Relaxed surfaces of FeMoF6 (P2/c)

Miller indices refer to the conventional cell with roughly a = 5.5 Å, b = 5.1 Å, c = 7.5 Å, beta = 95.8°. A slab's termination, or an adsorbate's site, needn't be the most stable one. Unless it was free, the lattice is the bulk crystal's, which may come from another functional.

A (110) slab (36 F, 6 Fe and 6 Mo atoms), relaxed in r2SCAN+U:
48
Lattice="7.5451 0 0 -0.5697 7.4982 0 0 0 25.955" pbc="T T F"
F 6.57 0.005 7.456
F -0.082 4.686 7.504
F 0.117 2.185 8.657
F 5.229 3.556 8.73
F 3.416 5.937 8.669
F 0.921 7.263 8.777
F 3.007 2.131 9.109
Mo 7.216 0.263 9.17
Mo 7.034 4.045 9.186
Fe 3.466 0.232 9.292
Fe 3.279 4.076 9.276
F 5.44 0.778 9.776
F 1.291 4.428 9.803
F 6.29 5.851 9.755
F 0.263 0.57 11.09
F 6.739 3.409 11.095
F 3.931 4.464 11.13
F 2.493 7.051 11.13
F 4.048 1.907 12.255
F 1.522 3.394 12.471
F 5.17 7.044 12.528
F -0.05 5.654 12.588
Fe 0 0 12.977
Mo 3.773 0 12.977
Fe -0.285 3.749 12.977
Mo 3.488 3.749 12.977
F 1.806 0.454 13.427
F 7.026 1.844 13.367
F 5.454 4.104 13.484
F 2.927 5.591 13.7
F 4.483 0.448 14.825
F 3.044 3.035 14.825
F 0.236 4.089 14.86
F 6.713 6.929 14.865
F 0.685 1.648 16.2
F 5.685 3.07 16.152
F 1.535 6.72 16.179
Fe 3.696 3.422 16.679
Fe 3.509 7.266 16.663
Mo -0.059 3.453 16.769
F 3.968 5.367 16.846
Mo -0.24 7.235 16.785
F 6.055 0.235 17.178
F 1.746 3.942 17.225
F 3.559 1.561 17.286
F 6.858 5.313 17.298
F 7.057 2.813 18.451
F 0.405 7.493 18.499

A (010) slab (24 F, 4 Fe and 4 Mo atoms), relaxed in r2SCAN+U with the first 13 atoms held:
32
Lattice="5.5349 0 0 -0.7766 7.4796 0 0 0 24.4947" pbc="T T F"
Mo 2.767 0 10.434
Mo 2.379 3.74 10.434
F 2.185 5.61 11.23
F 4.511 0.455 11.419
F 0.636 3.285 11.419
F 1.634 0.494 12.077
F 3.512 3.245 12.077
F -0.582 5.61 12.418
Fe 0 0 12.998
Fe -0.388 3.74 12.998
F -0.194 1.87 13.579
F 1.246 4.234 13.919
F 3.124 6.985 13.919
F -0.583 5.611 7.122
F -0.195 1.871 7.569
Fe -0.319 3.819 7.919
Fe 4.689 7.403 7.92
F 1.471 4.17 8.646
F 2.899 7.05 8.646
F 4.107 4.224 9.476
F 0.263 6.995 9.475
F 2.573 1.87 9.598
F 3.96 4.217 14.497
F 0.41 7.002 14.497
F 2.573 1.87 14.772
Mo 2.808 0.034 15.618
Mo 2.338 3.705 15.618
F 4.48 0.426 16.291
F 0.666 3.314 16.29
F 2.185 5.609 16.325
F 1.776 0.516 17.054
F 3.369 3.222 17.055

A (001) slab (48 F, 8 Fe and 8 Mo atoms), relaxed in r2SCAN+U:
64
Lattice="5.5349 0 0 0 10.2554 0 0 0 29.5392" pbc="T T F"
F 2.907 2.13 7.183
F 0.293 5.926 7.539
F 1.108 8.636 8.496
F 3.893 9.273 8.53
F 1.081 3.572 8.75
F 3.904 4.256 8.665
Mo 2.775 2.589 8.967
Mo 2.754 7.692 9.137
Fe 0.019 5.233 9.177
F 1.616 0.969 9.344
Fe 5.513 10.129 9.265
F 4.369 1.637 9.508
F 4.472 6.752 9.743
F 1.694 6.068 9.792
F 2.579 3.156 10.897
F 5.338 4.527 11.02
F 2.551 8.456 10.969
F 5.307 9.546 11.176
F 3.489 0.86 12.428
F 0.62 1.521 12.433
F 3.482 6.023 12.399
F 0.61 6.702 12.44
Mo 2.362 2.518 12.857
Fe 5.131 5.105 12.865
Mo 2.36 7.672 12.895
Fe 5.13 10.202 12.957
F 4.102 3.516 13.293
F 1.243 4.179 13.322
F 4.084 8.634 13.435
F 1.251 9.305 13.455
F 4.943 5.68 14.73
F 4.935 0.558 14.808
F 2.17 1.801 14.758
F 2.171 6.928 14.781
F 0.262 3.509 16.114
F 3.094 4.178 16.082
F 0.24 8.645 16.233
F 3.102 9.311 16.221
Mo 1.988 2.544 16.644
Fe 4.746 5.077 16.585
Mo 1.978 7.651 16.68
Fe 4.752 10.234 16.671
F 0.87 0.892 17.134
F 3.737 1.573 17.103
F 0.848 5.997 17.117
F 3.722 6.656 17.096
F 4.566 4.429 18.367
F 4.567 9.649 18.519
F 1.823 3.327 18.571
F 1.75 8.305 18.635
F 2.719 0.958 19.788
F 5.491 1.589 19.784
F 2.644 6.174 19.972
F 5.424 6.722 20.199
Fe 4.411 5.036 20.282
Fe 4.363 0.086 20.365
Mo 1.624 2.584 20.411
Mo 1.618 7.707 20.563
F 0.572 9.356 20.81
F 3.354 8.722 20.858
F 3.268 3.621 21.017
F 0.502 4.107 21.072
F 4.265 0.814 22.008
F 1.555 7.162 22.325

A (111) slab (48 F, 8 Fe and 8 Mo atoms, net moment 2 μB), relaxed in r2SCAN+U with the first 32 atoms held:
64
Lattice="7.5451 0 0 2.9151 8.6222 0 0 0 29.3485" pbc="T T F"
F 5.025 5.082 11.393
F 2.948 3.347 11.574
F 3.163 0.554 11.771
Fe 3.2 5.247 12.02
Mo 6.973 5.247 12.02
F 7.867 1.317 12.269
F 3.452 7.146 12.467
F 8.92 5.411 12.648
F 8.635 8.41 13.029
F 6.29 6.644 13.342
F 6.687 3.835 13.488
Fe 0 0 13.652
Mo 3.773 0 13.652
F 3.773 4.787 13.816
F 4.171 1.978 13.962
F 1.825 0.212 14.275
F 1.54 3.211 14.656
F 7.008 1.476 14.837
F 2.593 7.305 15.035
Mo 3.488 3.375 15.283
Fe 7.26 3.375 15.283
F 7.297 8.068 15.532
F 7.512 5.275 15.73
F 5.435 3.54 15.911
F 5.15 6.539 16.292
F 2.805 4.773 16.605
F 3.202 1.964 16.751
Mo 3.203 6.751 16.915
Fe 6.975 6.751 16.915
F 7.833 2.915 17.079
F 0.686 0.107 17.225
F 8.8 6.963 17.538
F 3.437 6.421 6.88
F 8.48 6.996 8.059
Mo 2.925 7.02 8.597
F 6.744 2.272 8.659
F 4.092 0.899 8.885
Fe 6.84 7.57 8.934
F 4.933 7.257 9.032
F 1.576 1.556 9.775
F 9.861 8.47 10.017
F 2.684 5.772 10.195
Mo 7.302 1.819 10.369
Fe 3.549 1.933 10.413
F 7.325 6.642 10.604
F 7.657 3.79 10.712
F 5.518 2.116 11.076
F 5.736 1.39 17.855
F 6.46 8.141 18.152
F 6.746 5.382 18.318
Mo 7.56 1.519 18.528
Fe 3.788 1.427 18.564
F 3.821 6.199 18.805
F 1.82 1.708 19.181
F 4.045 3.126 19.549
F 1.737 4.659 19.509
F 6.929 3.071 19.678
F 7.134 0.229 19.782
Fe 3.584 4.872 20.183
Mo 7.39 5.005 20.229
F 7.732 6.805 20.457
F 5.431 5.196 20.724
F 2.972 5.245 21.791
F 7.797 4.303 21.877
